Relaxed structures from a DFT study of these cases:
- an O vacancy with added NH near the interface of amorphous Al2O3 on amorphous InGaZnO4
- an O vacancy near the interface of amorphous Al2O3 on amorphous InGaZnO4

They can include metastable forms and reference structures, such as a clean host or a free molecule. Learned potentials proposed many of the starting structures, and made any amorphous part.

A periodic cell (Al52Ga20HIn20NO157Zn20, charge +1, net moment 1 μB), relaxed in r2SCAN:
271
Lattice="11 0 0 0 11 0 0 0 25.6374" pbc="T T T"
O 7.576 9.494 0.216
O 0.29 9.937 0.235
Ga 8.304 3.777 0.305
In 2.578 3.968 0.49
O 5.691 7.188 0.619
Zn 7.005 0.276 0.738
Zn 3.562 0.568 0.705
In 9.419 9.12 1.032
Ga 5.692 5.309 1.055
O 8.976 5.359 1.067
In 3.581 7.533 1.079
O 1.404 7.746 1.143
O 5.848 3.254 1.163
In 10.959 6.17 1.189
O 3.84 5.398 1.333
O 9.091 2.694 1.599
Zn 10.992 2.923 1.64
O 3.331 9.844 1.607
O 0.408 0.997 1.737
O 3.081 2.234 1.654
Zn 1.455 9.674 1.85
O 0.934 4.495 2.193
O 5.803 0.325 2.369
O 8.74 10.678 2.392
O 9.621 7.589 2.519
Ga 5.755 2.162 2.568
O 6.385 5.594 2.835
Zn 8.427 5.867 2.908
Ga 10.316 0.354 3.05
O 4.278 7.736 3.082
Ga 2.804 2.078 3.447
Zn 8.832 2.94 3.49
O 0.348 9.779 3.479
In 4.237 9.928 3.502
O 0.997 6.756 3.699
O 7.131 2.166 3.804
O 4.557 2.748 3.881
Zn 4.923 4.767 3.905
Ga 1.296 4.917 3.986
Ga 10.691 8.033 3.969
In 7.321 10.985 4.096
O 2.888 0.424 4.188
O 9.357 4.615 4.223
Zn 2.822 7.172 4.236
In 6.01 7.375 4.257
O 10.085 1.534 4.446
O 1.614 3.056 4.407
O 5.981 9.444 4.501
O 3.165 5.253 4.573
O 7.917 6.965 4.933
Zn 1.553 10.251 5.006
O 2.901 8.885 5.093
O 8.737 10.108 5.386
Ga 5.682 2.518 5.47
O 6.113 4.331 5.48
Zn 0.117 3.032 5.692
O 10.632 8.206 5.777
O 6.568 1 5.927
O 0.819 4.979 5.916
In 8.241 5.067 5.892
O 5.037 6.889 6.096
In 9.749 0.59 6.384
In 2.774 4.158 6.414
In 8.612 8.299 6.519
O 4.121 2.44 6.601
Zn 0.228 6.598 6.738
O 0.81 10.838 6.717
In 3.841 8.348 6.884
O 9.743 2.659 7.041
Zn 2.695 1.017 7.055
O 1.495 2.646 7.259
Zn 5.615 5.436 7.284
O 4.102 10.462 7.261
O 9.324 6.375 7.355
O 1.716 7.738 7.585
In 6.288 10.865 7.598
O 7.376 4.452 7.704
O 7.018 8.885 7.755
Ga 0.796 9.352 7.846
O 8.39 0.467 8.034
O 3.986 4.595 8.119
In 8.018 2.579 8.359
Ga 4.372 2.74 8.559
O 10.108 9.101 8.619
O 6.035 1.905 8.666
In 0.173 3.077 8.833
Zn 8.357 5.636 8.946
O 4.166 8.369 9.001
O 3.271 1.218 9.092
O 5.998 6.162 9.201
Ga 3.828 10.28 9.156
O 1.925 9.829 9.328
Zn 2.26 7.712 9.542
O 9.301 3.891 9.599
In 6.289 8.223 9.604
O 10.885 1.193 9.7
O 5.633 10.406 9.786
In 9.321 10.871 9.805
Zn 1.616 0.583 10.126
Ga 10.002 7.946 10.132
Ga 4.689 5.307 10.172
O 8.322 7.144 10.226
O 1.463 3.869 10.284
O 4.481 3.45 10.389
O 0.529 7.001 10.368
Zn 6.08 1.215 10.541
O 8.041 1.41 10.586
O 3.222 6.441 10.685
Ga 2.875 3.038 11.258
O 9.827 9.438 11.312
In 8.753 3.098 11.478
In 1.416 5.543 11.603
O 2.341 1.352 11.733
O 5.451 5.907 11.908
Zn 7.465 6.386 11.927
Ga 4.275 7.498 11.931
O 3.367 9.292 11.877
O 5.913 8.49 11.974
H 9.952 0.859 12.21
O 5.21 1.2 12.244
Zn 4.972 10.31 12.388
O 8.184 4.716 12.511
O 10.463 2.76 12.6
O 2.835 4.281 12.599
N 10.426 1.337 12.973
Ga 9.815 8.835 13.056
Ga 1.331 1.123 13.212
O 8.289 7.748 13.216
O 0.555 8.067 13.349
Zn 4.429 4.928 13.396
O 0.309 5.346 13.422
Ga 2.301 8.939 13.368
O 3.317 7.203 13.461
Ga 5.931 2.007 13.689
O 7.788 2.162 13.659
Ga 6.686 8.439 13.79
O 5.902 3.821 14
O 1.56 10.552 14.013
Al 7.764 4.037 14.1
O 6.238 10.186 14.088
Al 0.029 3.781 14.185
O 1.232 2.503 14.35
Al 0.555 6.708 14.521
O 9.578 9.927 14.508
In 9.267 1.076 14.877
O 9.398 3.646 14.938
O 7.5 5.528 15.089
O 3.145 9.082 15.125
O 5.782 7.567 15.241
Al 3.655 7.384 15.322
O 5.354 1.442 15.399
O 4.181 5.626 15.384
O 1.947 6.596 15.548
O 10.187 7.12 15.53
Al 6.171 10.899 15.698
Al 2.018 10.286 15.779
O 3.122 3.342 15.918
Al 5.874 5.662 15.876
Al 9.892 8.897 15.933
O 0.663 4.202 16.015
Al 1.477 2.455 16.139
Al 2.489 4.973 16.092
Al 8.635 6.444 16.13
O 7.829 0.26 16.24
O 2.282 0.909 16.329
O 8.261 8.244 16.365
O 0.47 9.563 16.426
O 10.594 1.823 16.493
Al 4.646 2.72 16.479
Al 9.834 3.502 16.739
O 5.793 4.066 16.826
O 5.532 9.699 16.811
Al 6.587 8.219 16.945
O 8.956 5.074 17.239
O 8.108 2.72 17.284
O 3.933 7.568 17.295
O 6.735 6.391 17.372
Al 7.326 4.233 17.676
O 2.729 10.055 17.678
Al 7.914 1.069 17.827
O 2.492 5.176 17.855
Al 4.202 9.211 17.866
O 4.319 1.862 17.967
O 1.574 2.542 18.076
Al 2.652 0.981 18.183
Al 0.965 9.51 18.157
Al 2.751 6.809 18.399
O 10.35 3.457 18.536
O 1.388 7.869 18.593
O 6.495 0.466 18.671
Al 10.919 1.734 18.673
Al 1.178 4.255 18.708
O 6.796 8.482 18.724
O 10.238 9.049 18.707
O 0.919 0.173 18.841
O 9.358 0.751 18.776
O 0.134 5.69 18.949
Al 7.234 6.767 19.17
Al 9.476 4.996 19.27
Al 10.713 7.384 19.34
O 7.499 4.677 19.368
O 8.964 6.781 19.359
Al 5.123 1.438 19.517
O 4.57 9.269 19.641
Al 9.488 10.265 19.728
Al 6.395 9.916 19.831
O 3.35 0.793 19.915
O 3.487 6.686 19.993
O 5.969 6.341 20.336
O 1.917 4.206 20.383
O 0.483 1.895 20.462
O 6.001 2.744 20.47
O 7.996 10.165 20.56
Al 1 0.178 20.751
Al 6.169 4.574 20.799
Al 4.876 7.709 20.78
O 2.041 9.705 20.847
O 5.577 0.286 20.91
O 9.794 4.662 20.994
Al 3.756 10.363 21.002
Al 2.977 5.436 21.116
O 0.11 7.428 21.063
O 10.452 10.395 21.14
Al 1.324 2.965 21.518
O 6.242 8.719 21.468
O 4.413 4.532 21.647
Al 6.614 1.609 21.842
Al 1.658 8.151 21.807
Al 0.086 5.743 21.873
O 3.642 8.302 22.002
O 1.868 6.276 22.197
Al 7.601 9.588 22.183
O 8.27 2.316 22.266
O 7.195 4.838 22.307
Al 8.86 4.16 22.416
O 2.728 2.431 22.511
O 1.036 0.464 22.558
O 0.503 3.982 22.669
O 3.881 10.909 22.794
Al 4.171 3.341 22.932
Al 10.624 10.247 22.914
O 7.001 0.082 23.038
O 9.082 9.069 23.023
O 5.624 2.356 23.145
O 9.811 5.912 23.14
Al 2.5 0.846 23.337
O 0.784 8.86 23.294
O 5.034 6.457 23.522
Al 4.162 7.929 23.636
Al 6.582 5.77 23.696
Al 9.298 7.448 23.786
Al 5.364 10.841 23.784
Al 8.714 1.716 23.892
O 10.018 0.542 24.205
O 9.325 3.533 24.203
O 7.587 7.17 24.188
O 5.378 9.127 24.253
Al 0.102 3.971 24.351
O 4.08 3.488 24.69
O 2.844 8.053 24.766
O 2.164 0.559 24.995
Al 5.727 2.64 25.034
Al 1.06 8.406 25.029
O 6.701 4.62 25.081
O 7.514 1.959 25.197
O 1.004 5.184 25.231
O 10.285 7.676 25.244
Al 6.575 8.232 25.203
O 5.211 0.819 25.267
O 0.602 2.609 25.351
Al 0.459 0.774 25.514

A periodic cell (Al52Ga20HIn20NO157Zn20, charge +4, net moment 2 μB), relaxed in HSE06:
271
Lattice="11 0 0 0 11 0 0 0 25.6374" pbc="T T T"
O 7.552 9.443 0.237
O 0.252 9.901 0.205
Ga 8.28 3.653 0.299
In 2.565 3.938 0.516
Zn 6.876 0.216 0.572
O 5.645 7.189 0.591
Zn 3.52 0.588 0.672
O 9.024 5.235 0.964
Ga 5.694 5.311 1.009
In 9.411 9.029 0.958
In 10.97 6.107 1.083
In 3.568 7.48 1.065
O 1.405 7.707 1.12
O 5.904 3.199 1.21
O 3.854 5.354 1.372
Zn 10.928 2.914 1.635
O 0.396 0.977 1.707
O 3.095 2.211 1.716
O 9.015 2.622 1.697
O 3.31 9.944 1.713
Zn 1.453 9.649 1.759
O 0.931 4.488 2.175
O 5.885 0.28 2.331
O 9.683 7.479 2.43
O 8.866 10.436 2.494
Ga 5.802 2.096 2.606
O 6.416 5.645 2.769
Zn 8.444 5.747 2.754
Ga 10.389 0.292 3.028
O 4.301 7.755 3.066
O 0.432 9.731 3.442
Ga 2.853 2.07 3.502
Zn 8.823 2.809 3.607
In 4.193 9.93 3.562
Zn 4.95 4.75 3.8
O 1.085 6.716 3.771
Ga 10.758 7.968 3.842
O 4.62 2.71 3.928
In 7.398 10.815 3.903
O 7.092 1.955 4
Ga 1.364 4.877 3.973
O 9.311 4.577 4.148
In 6.028 7.388 4.212
O 1.549 3.014 4.323
Zn 2.909 7.122 4.259
O 2.958 0.525 4.525
O 10.033 1.363 4.466
O 5.954 9.496 4.539
O 3.225 5.179 4.586
O 7.931 7.093 4.89
Zn 1.501 10.168 5.028
O 2.925 8.884 5.076
O 6.224 4.453 5.33
Ga 5.855 2.66 5.486
O 10.612 8.267 5.632
Zn 0.341 3.004 5.798
In 8.276 5.208 5.764
O 8.321 10.274 5.765
O 0.962 4.987 5.969
O 5.038 6.937 6.054
In 9.779 0.584 6.45
In 2.909 4.257 6.534
In 8.71 8.261 6.494
Zn 3.12 1.1 6.595
O 6.844 1.6 6.608
Zn 0.359 6.692 6.644
O 4.381 2.608 6.733
O 0.723 10.802 6.672
In 3.892 8.415 6.849
O 9.93 2.637 7.03
O 4.385 10.533 7.077
O 1.735 2.621 7.299
Zn 5.706 5.617 7.331
O 9.479 6.397 7.274
In 6.699 10.677 7.362
O 7.45 4.653 7.575
O 1.775 7.853 7.568
O 7.167 8.706 7.779
Ga 0.886 9.47 7.92
In 8.001 2.678 7.987
O 4.128 4.717 8.177
O 8.555 0.562 8.274
Ga 4.623 2.893 8.728
O 10.231 9.175 8.706
In 0.246 3.037 8.83
Zn 8.515 5.682 8.863
O 4.294 8.474 8.927
Ga 4.097 10.392 8.945
O 3.763 1.252 9.244
O 2.17 9.967 9.206
O 6.057 6.232 9.29
O 6.472 2.648 9.462
O 9.274 3.787 9.453
Zn 2.371 7.86 9.542
O 5.937 10.457 9.502
O 0.156 1.15 9.637
In 6.364 8.263 9.646
In 9.567 10.946 9.948
Zn 1.95 0.675 10.07
Ga 4.699 5.433 10.22
O 8.436 7.093 10.236
Ga 10.054 7.988 10.165
O 1.345 3.997 10.323
O 0.629 7.149 10.402
Zn 5.977 1.081 10.54
O 4.327 3.639 10.485
O 3.256 6.57 10.696
In 8.155 3.162 11.044
O 8.048 1.044 11.129
Ga 2.753 3.221 11.31
O 9.8 9.436 11.357
In 1.397 5.704 11.654
O 2.337 1.501 11.758
O 5.896 8.577 11.943
O 3.325 9.356 11.933
O 5.453 5.99 11.978
Zn 7.492 6.39 11.951
Ga 4.27 7.574 11.985
H 8.075 0.912 12.092
O 10.161 2.538 12.214
O 5.219 1.159 12.282
O 8.102 4.601 12.398
N 10.348 1.384 12.587
Zn 4.875 10.321 12.582
O 2.724 4.421 12.674
Ga 9.769 8.887 13.105
Ga 1.322 1.18 13.193
O 8.252 7.781 13.213
Zn 4.416 4.944 13.389
O 0.22 5.438 13.445
O 0.491 8.121 13.386
Ga 2.226 8.973 13.378
O 3.247 7.253 13.461
O 7.761 2.046 13.743
Ga 5.885 1.959 13.753
Ga 6.659 8.451 13.819
O 5.889 3.774 13.918
Al 7.729 4.006 14.045
O 1.452 10.612 13.985
O 6.192 10.187 14.149
O 0.99 2.544 14.281
Al 10.992 3.974 14.356
Al 0.492 6.786 14.573
O 9.506 9.976 14.555
O 9.341 3.685 14.891
In 9.163 1.044 14.977
O 7.437 5.53 15.014
O 3.053 9.12 15.108
O 5.709 7.572 15.219
Al 3.594 7.412 15.32
O 5.272 1.427 15.434
O 4.131 5.635 15.352
O 1.9 6.61 15.554
O 10.107 7.153 15.566
Al 5.823 5.665 15.842
Al 1.93 10.311 15.779
Al 6.098 10.895 15.769
O 3.033 3.336 15.857
O 0.625 4.239 16.037
Al 9.799 8.917 16.005
Al 1.376 2.472 16.124
Al 2.472 4.992 16.084
Al 8.535 6.447 16.119
O 7.75 0.232 16.313
O 2.187 0.939 16.293
O 8.152 8.252 16.331
O 10.495 1.847 16.412
O 0.399 9.581 16.416
Al 4.548 2.723 16.487
Al 9.692 3.472 16.759
O 5.72 4.063 16.778
O 5.443 9.68 16.827
Al 6.494 8.207 16.955
O 8.865 5.056 17.199
O 8.013 2.712 17.273
O 6.686 6.374 17.332
O 3.86 7.577 17.276
Al 7.233 4.24 17.665
O 2.655 10.083 17.651
O 2.456 5.167 17.842
Al 7.829 1.074 17.878
Al 4.112 9.214 17.877
O 4.22 1.885 17.975
O 1.473 2.541 18.053
Al 0.903 9.513 18.148
Al 2.569 0.988 18.176
Al 2.689 6.806 18.391
O 10.259 3.442 18.521
O 1.328 7.871 18.572
O 6.396 0.469 18.674
Al 10.855 1.746 18.749
Al 1.126 4.262 18.689
O 6.709 8.45 18.724
O 10.164 9.042 18.652
O 0.847 0.174 18.838
O 9.3 0.762 18.779
O 0.07 5.677 18.906
Al 7.174 6.745 19.17
O 7.427 4.685 19.349
Al 9.412 4.993 19.256
O 8.907 6.772 19.317
Al 10.654 7.372 19.311
Al 5.034 1.439 19.527
O 4.499 9.271 19.636
Al 9.439 10.254 19.706
Al 6.323 9.905 19.832
O 3.275 0.785 19.908
O 3.436 6.68 19.976
O 5.914 6.333 20.344
O 1.873 4.199 20.359
O 0.445 1.883 20.48
O 5.929 2.749 20.46
O 7.941 10.152 20.523
Al 0.956 0.156 20.749
Al 6.106 4.571 20.811
Al 4.824 7.705 20.765
O 1.989 9.682 20.825
O 5.514 0.291 20.916
O 9.742 4.655 20.967
O 0.056 7.407 21.031
Al 3.692 10.352 20.989
Al 2.931 5.43 21.103
O 10.403 10.374 21.118
O 6.183 8.732 21.449
Al 1.298 2.965 21.508
O 4.356 4.532 21.674
Al 6.564 1.622 21.818
Al 0.038 5.722 21.841
Al 1.611 8.123 21.775
O 3.592 8.277 21.992
O 8.221 2.313 22.226
O 1.811 6.262 22.171
Al 7.56 9.586 22.153
O 7.151 4.821 22.304
Al 8.825 4.151 22.401
O 0.988 0.429 22.55
O 2.678 2.425 22.527
O 0.45 3.966 22.642
O 3.818 10.891 22.776
Al 10.582 10.213 22.891
O 6.984 0.09 23.017
Al 4.123 3.33 22.95
O 9.033 9.041 23
O 5.574 2.338 23.145
O 9.769 5.875 23.117
Al 2.446 0.829 23.323
O 0.748 8.829 23.267
O 5.021 6.476 23.553
Al 4.142 7.946 23.62
Al 6.55 5.747 23.693
Al 9.269 7.416 23.743
Al 5.323 10.857 23.715
Al 8.673 1.682 23.831
O 9.97 0.508 24.18
O 9.291 3.485 24.178
O 7.573 7.132 24.197
O 5.37 9.147 24.219
Al 0.068 3.932 24.324
O 4.051 3.459 24.721
O 2.847 8.085 24.782
O 2.118 0.555 24.986
Al 5.707 2.645 25.032
Al 1.05 8.384 24.986
O 6.643 4.577 25.08
O 5.173 0.807 25.233
O 7.495 1.935 25.168
O 1.032 5.117 25.19
O 10.287 7.628 25.193
Al 6.54 8.212 25.158
O 0.526 2.584 25.36
Al 0.404 0.756 25.479

A periodic cell (Al52Ga20HIn20NO157Zn20, charge +3, net moment 1 μB), relaxed in HSE06:
271
Lattice="11 0 0 0 11 0 0 0 25.6374" pbc="T T T"
O 7.566 9.453 0.224
O 0.262 9.91 0.205
Ga 8.28 3.679 0.298
In 2.575 3.954 0.495
Zn 6.889 0.226 0.564
O 5.655 7.197 0.575
Zn 3.526 0.576 0.666
Ga 5.694 5.323 1.007
O 9.022 5.259 0.979
In 9.421 9.043 0.963
In 10.975 6.121 1.103
In 3.576 7.514 1.053
O 1.405 7.713 1.107
O 5.902 3.207 1.189
O 3.853 5.377 1.343
Zn 10.934 2.92 1.623
O 3.338 9.861 1.61
O 0.406 0.986 1.701
O 3.095 2.229 1.667
O 9.024 2.638 1.674
Zn 1.465 9.653 1.77
O 0.93 4.486 2.175
O 5.867 0.277 2.299
O 9.679 7.504 2.442
O 8.867 10.473 2.469
Ga 5.787 2.096 2.581
O 6.41 5.644 2.766
Zn 8.44 5.774 2.778
Ga 10.4 0.301 3.025
O 4.303 7.747 3.062
O 0.434 9.742 3.445
Ga 2.837 2.071 3.458
In 4.205 9.922 3.496
Zn 8.8 2.818 3.583
O 1.075 6.729 3.732
Zn 4.945 4.752 3.8
O 7.084 1.957 3.947
O 4.604 2.717 3.889
Ga 10.76 7.99 3.859
In 7.392 10.828 3.894
Ga 1.365 4.889 3.963
O 9.293 4.571 4.159
In 6.015 7.39 4.229
O 2.932 0.444 4.259
Zn 2.892 7.143 4.255
O 10.055 1.396 4.449
O 1.584 3.027 4.353
O 5.953 9.498 4.511
O 3.218 5.206 4.566
O 7.92 7.065 4.887
Zn 1.564 10.239 5.012
O 2.928 8.885 5.08
O 6.184 4.427 5.343
Ga 5.779 2.632 5.479
O 10.601 8.267 5.649
O 8.347 10.25 5.705
Zn 0.265 3.039 5.761
In 8.247 5.179 5.781
O 0.929 5.003 5.927
O 5.039 6.941 6.068
In 9.766 0.59 6.415
O 6.837 1.574 6.517
In 2.877 4.241 6.486
In 8.682 8.261 6.489
O 4.279 2.569 6.676
Zn 0.324 6.683 6.652
O 0.765 10.835 6.681
In 3.885 8.419 6.856
Zn 2.944 1.136 7.028
O 9.864 2.644 7.015
O 4.352 10.52 7.121
O 1.629 2.686 7.309
Zn 5.668 5.578 7.327
O 9.442 6.394 7.279
In 6.63 10.7 7.349
O 7.422 4.633 7.585
O 1.759 7.831 7.56
O 7.13 8.735 7.762
Ga 0.871 9.446 7.894
In 7.941 2.647 8.022
O 4.081 4.69 8.143
O 8.52 0.521 8.173
Ga 4.563 2.855 8.702
O 10.207 9.157 8.671
In 0.197 3.053 8.833
Zn 8.47 5.668 8.877
O 4.267 8.461 8.946
Ga 4.072 10.378 9.005
O 3.511 1.24 9.06
O 6.29 2.458 9.243
O 2.117 9.922 9.234
O 6.026 6.22 9.281
O 9.26 3.814 9.462
Zn 2.347 7.832 9.537
In 6.343 8.256 9.631
O 5.891 10.456 9.565
O 0.09 1.173 9.671
In 9.495 10.929 9.871
Zn 1.849 0.621 10.112
Ga 4.689 5.398 10.226
O 8.41 7.114 10.225
Ga 10.047 7.985 10.153
O 1.3 3.958 10.37
O 0.604 7.11 10.379
O 4.285 3.609 10.458
Zn 6.313 1.074 10.608
O 3.246 6.553 10.7
O 8.246 1.13 11.04
In 8.564 3.115 11.261
Ga 2.736 3.181 11.324
O 9.847 9.443 11.341
In 1.407 5.686 11.647
O 2.335 1.453 11.769
Zn 7.483 6.379 11.939
O 5.902 8.556 11.948
O 3.344 9.35 11.937
O 5.448 5.971 11.969
Ga 4.274 7.56 11.981
H 9.636 0.96 12.216
O 5.298 1.168 12.247
O 10.302 2.719 12.517
O 8.133 4.638 12.45
Zn 4.914 10.339 12.52
N 10.403 1.433 12.721
O 2.745 4.404 12.671
Ga 9.783 8.873 13.083
Ga 1.318 1.149 13.225
O 8.261 7.781 13.208
Zn 4.434 4.914 13.393
O 0.255 5.414 13.434
O 0.508 8.104 13.384
Ga 2.253 8.961 13.391
O 3.266 7.248 13.469
Ga 5.946 1.959 13.73
O 7.806 2.109 13.839
Ga 6.665 8.452 13.809
O 5.906 3.777 13.94
O 1.479 10.58 14.012
Al 7.753 4.02 14.089
O 6.198 10.182 14.147
O 1.124 2.534 14.321
Al 0.029 3.899 14.28
O 9.533 9.978 14.536
Al 0.511 6.755 14.561
O 9.389 3.738 14.92
In 9.163 1.039 15.027
O 7.451 5.535 15.05
O 3.079 9.105 15.132
O 5.734 7.574 15.23
Al 3.611 7.401 15.326
O 5.305 1.431 15.423
O 4.149 5.633 15.364
O 1.915 6.604 15.557
O 10.13 7.145 15.553
Al 1.953 10.298 15.793
Al 6.105 10.892 15.759
O 3.078 3.341 15.894
Al 5.837 5.67 15.865
O 0.65 4.225 16.023
Al 9.828 8.909 15.973
Al 1.43 2.471 16.131
Al 2.481 4.985 16.089
Al 8.567 6.448 16.125
O 7.755 0.209 16.334
O 2.22 0.924 16.314
O 8.19 8.251 16.343
O 10.527 1.845 16.423
O 0.411 9.578 16.43
Al 4.593 2.719 16.489
Al 9.762 3.506 16.739
O 5.75 4.065 16.799
O 5.461 9.683 16.834
Al 6.525 8.216 16.954
O 8.896 5.069 17.223
O 8.055 2.711 17.266
O 3.878 7.568 17.287
O 6.701 6.387 17.351
Al 7.273 4.232 17.666
O 2.67 10.069 17.669
O 2.463 5.17 17.849
Al 7.846 1.08 17.883
Al 4.131 9.206 17.876
O 4.251 1.874 17.977
O 1.504 2.54 18.062
Al 2.594 0.983 18.18
Al 0.916 9.511 18.161
Al 2.702 6.805 18.395
O 10.295 3.451 18.518
O 1.341 7.869 18.584
O 6.42 0.474 18.688
Al 10.876 1.748 18.729
Al 1.139 4.261 18.694
O 6.737 8.464 18.726
O 10.187 9.045 18.684
O 0.864 0.176 18.84
O 9.318 0.767 18.781
O 0.089 5.683 18.925
Al 7.192 6.755 19.166
Al 9.43 4.997 19.257
O 8.922 6.775 19.335
Al 10.667 7.377 19.325
O 7.45 4.676 19.353
Al 5.053 1.435 19.531
O 4.519 9.269 19.637
Al 9.452 10.264 19.714
Al 6.341 9.91 19.833
O 3.293 0.781 19.913
O 3.454 6.682 19.979
O 5.933 6.334 20.338
O 1.886 4.203 20.364
O 0.456 1.89 20.473
O 5.947 2.746 20.461
O 7.955 10.163 20.532
Al 0.965 0.166 20.747
Al 6.127 4.571 20.8
Al 4.843 7.705 20.765
O 1.992 9.686 20.825
O 5.529 0.289 20.923
O 9.758 4.653 20.971
O 0.066 7.411 21.045
Al 3.701 10.341 20.992
Al 2.946 5.432 21.102
O 10.411 10.389 21.126
Al 1.306 2.967 21.507
O 6.203 8.73 21.451
O 4.373 4.532 21.659
Al 6.581 1.62 21.817
Al 0.054 5.724 21.844
Al 1.619 8.131 21.779
O 3.607 8.298 21.982
O 8.236 2.315 22.226
O 1.829 6.269 22.172
Al 7.574 9.589 22.157
O 7.163 4.824 22.299
Al 8.834 4.155 22.399
O 0.999 0.443 22.547
O 2.692 2.429 22.518
O 0.467 3.972 22.645
O 3.826 10.895 22.774
Al 4.14 3.332 22.934
Al 10.593 10.224 22.895
O 6.995 0.091 23.02
O 9.047 9.048 23
O 5.588 2.339 23.136
O 9.783 5.88 23.118
Al 2.458 0.837 23.319
O 0.756 8.841 23.268
O 5.031 6.483 23.518
Al 4.151 7.951 23.611
Al 6.559 5.756 23.683
Al 9.28 7.423 23.742
Al 5.332 10.861 23.71
Al 8.684 1.693 23.835
O 9.979 0.515 24.179
O 9.295 3.498 24.175
O 7.58 7.143 24.182
O 5.376 9.152 24.213
Al 0.071 3.943 24.324
O 4.066 3.477 24.699
O 2.845 8.07 24.757
O 2.124 0.562 24.978
Al 5.712 2.649 25.023
Al 1.056 8.388 24.988
O 6.655 4.595 25.074
O 5.177 0.815 25.221
O 7.5 1.944 25.162
O 1.027 5.127 25.196
O 10.289 7.638 25.194
Al 6.553 8.222 25.151
O 0.529 2.588 25.348
Al 0.415 0.762 25.478
